Relaxed point defects in Bi2O2Te (I4/mmm)

Each is one defect in a periodic cell, named by the atoms that it adds and removes. Nearby atoms may have rearranged, and its site needn't be the most stable one. Unless it was free, the lattice is the bulk crystal's, which may come from another functional.

Se in place of one O atom (Bi24O23SeTe12), loosely relaxed in r2SCAN:
60
Lattice="7.9773 -7.9773 0 9.9716 1.9943 -6.3951 9.9716 1.9943 6.3951" pbc="T T T"
Bi 15.733 -3.953 -4.594
Bi 11.994 0.048 -4.431
O 11.974 -2.016 -3.251
O 15.842 -1.902 -3.283
O 12.06 1.919 -3.26
O 15.87 -6.107 -3.235
O 13.95 -4.016 -3.184
O 21.959 -3.974 -3.16
O 9.978 -0.086 -3.221
O 13.954 0.002 -3.19
Se 17.931 -3.996 -3.011
Bi 13.995 -6.032 -2.005
Bi 9.982 -2.098 -2.009
Bi 5.97 -2.008 -1.983
Bi 13.977 -1.999 -2.034
Bi 21.923 -1.956 -1.996
Bi 13.932 1.991 -2.019
Bi 17.968 2.088 -1.996
Bi 9.978 -6.03 -1.947
Bi 9.935 1.582 -1.767
Bi 17.963 -1.599 -1.742
Te 7.993 -4.003 -0.024
Te 23.938 -4.023 0.03
Te 11.975 -3.95 0.017
Te 3.982 -0.008 -0.04
Te 7.913 -0.033 -0.008
Te 12.013 -0.023 0.025
Te 15.897 -0.003 0.006
Te 20.004 0.009 -0.027
Te 15.922 -4.009 0.088
Te 19.973 -3.991 0.079
Bi 10.18 -5.914 1.843
Bi 13.994 -5.933 1.946
Bi 13.971 -2.001 1.946
Bi 21.898 -2.033 1.942
Bi 17.968 -5.934 1.967
Bi 5.961 -1.984 1.976
Bi 10.019 -1.98 1.953
Bi 17.922 -2.017 1.986
Bi 13.939 2.025 1.954
Bi 17.9 2.001 1.957
O 10.089 -3.888 3.131
O 15.953 -5.965 3.211
O 13.956 -3.979 3.166
O 17.948 -3.986 3.189
O 21.945 -3.994 3.171
O 11.996 -1.96 3.209
O 15.955 -2.006 3.221
O 19.943 -2.023 3.21
O 7.98 -1.931 3.19
O 5.973 0.018 3.159
O 9.979 0.025 3.167
O 13.962 0.005 3.16
O 17.942 -0.022 3.173
O 11.972 2.001 3.217
O 15.927 1.951 3.208
Bi 15.95 -3.964 4.435
Bi 11.982 0.005 4.411
Te 13.961 -1.983 6.344
Te 9.96 1.97 6.346
